Relaxed surfaces of Zn2CuNiS4 (I-42m)

Miller indices refer to the conventional cell with roughly a = 5.3 Å, c = 10.6 Å. A slab's termination, or an adsorbate's site, needn't be the most stable one. Unless it was free, the lattice is the bulk crystal's, which may come from another functional.

A (110) slab (6 Cu, 6 Ni, 24 S and 12 Zn atoms), relaxed in r2SCAN with the first 16 atoms held:
48
Lattice="6.4631 0 0 2.1198 12.2003 0 0 0 23.4986" pbc="T T F"
Zn 3.23 0.024 10.825
Zn 5.367 3.075 10.821
S 1.107 3.803 10.799
Zn 7.522 6.124 10.825
Zn 3.196 9.175 10.821
S 5.398 9.903 10.799
S 5.431 0.755 10.858
S 3.259 6.855 10.858
Ni 6.449 0.019 12.699
S 2.075 0.797 12.683
Cu 2.133 3.07 12.698
S 4.258 3.893 12.688
Ni 4.277 6.119 12.699
S 6.366 6.898 12.683
Cu 6.424 9.17 12.698
S 2.086 9.993 12.688
S 5.48 0.72 6.85
S 3.308 6.821 6.85
S 1.178 3.756 7.072
S 5.47 9.856 7.072
Zn 5.634 2.819 7.531
Zn 1.39 5.96 7.532
Zn 3.463 8.919 7.531
Zn 5.681 12.06 7.532
Cu 6.394 0.062 8.848
Cu 4.222 6.163 8.848
Ni 2.143 3.055 8.949
Ni 6.434 9.155 8.949
S 2.087 0.824 8.961
S 4.222 3.878 8.959
S 6.378 6.925 8.961
S 2.05 9.978 8.959
S 5.386 0.779 14.499
S 3.215 6.88 14.499
S 1.068 3.822 14.557
S 5.36 9.922 14.557
Zn 3.156 0.054 14.653
Zn 5.305 3.117 14.656
Zn 7.448 6.154 14.653
Zn 3.133 9.217 14.656
Cu 4.527 5.909 16.004
Cu 2.355 12.009 16.004
Ni 2.175 2.984 16.231
Ni 6.467 9.084 16.231
S 2.084 0.85 16.515
S 4.129 3.843 16.493
S 6.376 6.95 16.515
S 1.957 9.943 16.493

A (102) slab (12 Cu, 12 Ni, 48 S and 24 Zn atoms), relaxed in r2SCAN:
96
Lattice="10.5551 0 0 5.3072 14.929 0 0 0 23.5811" pbc="T T F"
S 6.6 12.986 6.946
S 11.878 12.986 6.946
S 6.544 5.633 6.968
S 11.822 5.633 6.968
S 6.62 9.183 7
S 11.898 9.183 7
S 1.379 1.815 7.169
S 6.656 1.815 7.169
Ni 5.357 7.448 7.302
Ni 10.635 7.448 7.302
Zn 5.567 3.727 7.599
Zn 10.844 3.727 7.599
Zn 5.608 11.088 7.569
Zn 10.886 11.088 7.569
Cu 5.652 14.858 7.57
Cu 10.93 14.858 7.57
S 3.883 0.036 8.932
S 9.161 0.036 8.932
Zn 2.557 5.631 8.871
Zn 7.834 5.631 8.871
Cu 7.833 9.313 8.898
Cu 13.111 9.313 8.898
Zn 7.861 13.031 8.852
Zn 13.139 13.031 8.852
Ni 2.578 1.847 9.003
Ni 7.856 1.847 9.003
S 3.935 7.483 8.965
S 9.213 7.483 8.965
S 3.846 3.675 9.052
S 9.124 3.675 9.052
S 9.207 11.127 9.105
S 14.485 11.127 9.105
S 1.267 1.876 10.818
S 6.545 1.876 10.818
S 6.539 9.378 10.8
S 11.817 9.378 10.8
S 6.566 12.986 10.84
S 11.843 12.986 10.84
Cu 5.207 3.731 10.887
Cu 10.484 3.731 10.887
S 6.576 5.553 10.859
S 11.854 5.553 10.859
Zn 5.23 7.445 10.878
Zn 10.508 7.445 10.878
Ni 5.24 11.189 10.919
Ni 10.518 11.189 10.919
Zn 10.518 14.893 10.851
Zn 15.796 14.893 10.851
Zn 2.576 1.871 12.725
Zn 7.853 1.871 12.725
S 3.901 3.78 12.733
S 9.178 3.78 12.733
Ni 2.579 5.58 12.671
Ni 7.856 5.58 12.671
Zn 7.872 9.311 12.699
Zn 13.15 9.311 12.699
S 9.218 11.206 12.716
S 14.496 11.206 12.716
Cu 7.86 13.035 12.698
Cu 13.138 13.035 12.698
S 3.899 7.379 12.773
S 9.177 7.379 12.773
S 9.212 14.884 12.762
S 14.489 14.884 12.762
S 6.544 5.634 14.477
S 11.822 5.634 14.477
S 6.491 13.094 14.525
S 11.768 13.094 14.525
Ni 5.205 0.007 14.583
Ni 10.483 0.007 14.583
S 1.249 1.804 14.645
S 6.527 1.804 14.645
S 6.565 9.274 14.604
S 11.843 9.274 14.604
Zn 5.191 3.732 14.726
Zn 10.469 3.732 14.726
Cu 5.176 7.447 14.688
Cu 10.454 7.447 14.688
Zn 5.202 11.138 14.704
Zn 10.48 11.138 14.704
Cu 2.991 1.907 16.009
Cu 8.268 1.907 16.009
Zn 2.945 5.688 16.014
Zn 8.222 5.688 16.014
Zn 8.212 13.038 15.977
Zn 13.49 13.038 15.977
Ni 7.98 9.333 16.272
Ni 13.257 9.333 16.272
S 4.006 0.012 16.415
S 9.283 0.012 16.415
S 3.928 3.783 16.631
S 9.206 3.783 16.631
S 3.956 7.589 16.579
S 9.233 7.589 16.579
S 9.19 11.132 16.606
S 14.467 11.132 16.606

A (111) slab (12 Cu, 12 Ni, 48 S and 24 Zn atoms), relaxed in r2SCAN with the first 40 atoms held:
96
Lattice="11.8295 0 0 -4.7354 14.1453 0 0 0 24.2296" pbc="T T F"
S 6.55 0.241 10.124
S 5.383 3.72 10.13
S 4.182 7.313 10.124
S 3.015 10.793 10.13
Zn 10.646 1.561 10.591
Zn 9.466 5.103 10.585
Zn 8.278 8.634 10.591
Zn 7.099 12.176 10.585
S 8.814 2.921 11.024
S 6.447 9.993 11.024
S 7.647 6.457 11.081
S 5.279 13.529 11.081
Cu 2.368 0.789 11.476
Ni 1.184 4.327 11.478
Cu 0 7.861 11.476
Ni -1.184 11.399 11.478
S 0.635 2.204 11.881
S -0.532 5.684 11.888
S -1.732 9.277 11.881
S -2.9 12.757 11.888
Zn 4.731 3.525 12.348
Zn 3.552 7.067 12.342
Zn 2.363 10.598 12.348
Zn 1.184 14.14 12.342
S 4.1 1.348 12.838
S 2.9 4.884 12.781
S 1.732 8.42 12.838
S 0.532 11.957 12.781
Cu 8.282 2.752 13.233
Ni 7.099 6.29 13.235
Cu 5.915 9.825 13.233
Ni 4.731 13.363 13.235
S 7.751 0.575 13.645
S 6.55 4.168 13.638
S 5.383 7.648 13.645
S 4.182 11.24 13.638
Zn 0.005 1.958 14.099
Zn -1.184 5.489 14.106
Zn -2.363 9.031 14.099
Zn -3.552 12.561 14.106
S 7.43 2.457 7.345
S 6.137 5.962 7.308
S 5.062 9.53 7.345
S 3.769 13.035 7.308
Zn 9.112 0.989 7.605
Zn 7.881 4.644 7.598
Zn 6.745 8.062 7.605
Zn 5.513 11.717 7.598
S 9.952 5.318 8.246
S 7.584 12.39 8.246
S 11.175 1.686 8.254
S 8.807 8.758 8.254
Cu -0.315 3.824 8.497
Cu -2.683 10.897 8.497
Ni 0.811 0.259 9.037
Ni -1.557 7.332 9.037
S 2.881 0.95 9.082
S 0.514 8.023 9.082
S 1.664 4.473 9.201
S -0.704 11.546 9.201
Zn 3.418 3.093 9.349
Zn 2.231 6.633 9.35
Zn 1.05 10.166 9.349
Zn -0.136 13.705 9.35
Ni 7.128 2.371 9.561
Cu 5.941 5.903 9.599
Ni 4.76 9.444 9.561
Cu 3.573 12.975 9.599
S 8.803 6.841 14.528
S 6.436 13.914 14.528
S 10.007 3.311 14.594
S 7.639 10.384 14.594
Ni 3.474 1.16 14.971
Cu 2.328 4.696 15.003
Ni 1.107 8.233 14.971
Cu -0.04 11.768 15.003
S 1.823 2.534 15.403
S 0.629 6.133 15.391
S -0.545 9.607 15.403
S -1.738 13.205 15.391
Zn 7.018 0.378 15.923
Zn 5.833 3.9 15.916
Zn 4.651 7.451 15.923
Zn 3.465 10.973 15.916
S 5.185 1.723 16.237
S 2.818 8.796 16.237
S 4.062 5.283 16.27
S 1.694 12.356 16.27
Cu 7.752 6.52 16.449
Cu 5.384 13.592 16.449
Ni 9.225 3.087 16.601
Ni 6.857 10.16 16.601
S 8.874 1.063 17.16
S 7.71 4.476 17.172
S 6.507 8.136 17.16
S 5.343 11.549 17.172

A (112) slab (8 Cu, 8 Ni, 32 S and 16 Zn atoms), relaxed in r2SCAN with the first 32 atoms held:
64
Lattice="9.8653 0 0 1.3887 9.7909 0 0 0 24.1024" pbc="T T F"
Zn 6.35 1.214 10.114
Cu 2.815 2.436 10.127
Zn 9.169 3.661 10.122
Ni 5.627 4.883 10.128
Zn 2.112 6.11 10.114
Cu 8.442 7.331 10.127
Zn 4.931 8.557 10.122
Ni 1.388 9.778 10.128
S 2.069 0.41 10.84
S 4.927 2.896 10.847
S 7.696 5.306 10.84
S 10.554 7.792 10.847
S 8.505 1.575 10.893
S 1.438 4.049 10.944
S 4.267 6.47 10.893
S 7.065 8.945 10.944
Zn 2.126 0.395 13.159
Cu 8.457 1.616 13.171
Zn 4.946 2.842 13.166
Ni 1.403 4.064 13.172
Zn 7.754 5.29 13.159
Cu 4.219 6.512 13.171
Zn 10.573 7.737 13.166
Ni 7.03 8.959 13.172
S 4.282 0.756 13.937
S 0.704 2.077 13.892
S 3.473 4.486 13.885
S 9.909 5.651 13.937
S 6.331 6.972 13.892
S 9.1 9.382 13.885
S 7.08 3.23 13.988
S 2.841 8.125 13.988
Ni 4.3 0.726 7.163
Ni 9.927 5.621 7.163
Zn 0.772 1.99 7.624
Cu 7.128 3.161 7.562
Zn 3.553 4.413 7.619
Zn 6.399 6.886 7.624
Cu 2.89 8.056 7.562
Zn 9.18 9.309 7.619
S 6.334 1.162 7.723
S 9.219 3.668 7.73
S 5.714 4.8 7.664
S 2.096 6.057 7.723
S 4.981 8.563 7.73
S 1.476 9.696 7.664
S 2.949 2.299 7.767
S 8.576 7.195 7.767
Cu 4.202 0.822 16.223
Ni 7.047 3.235 16.201
Cu 9.829 5.718 16.223
Ni 2.809 8.131 16.201
Zn 0.702 2.018 16.266
Zn 3.508 4.473 16.265
Zn 6.329 6.913 16.266
Zn 9.135 9.368 16.265
S 6.313 1.297 16.868
S 9.073 3.692 16.851
S 5.689 4.803 16.925
S 2.075 6.193 16.868
S 4.835 8.588 16.851
S 1.451 9.698 16.925
S 2.828 2.418 16.965
S 8.455 7.313 16.965
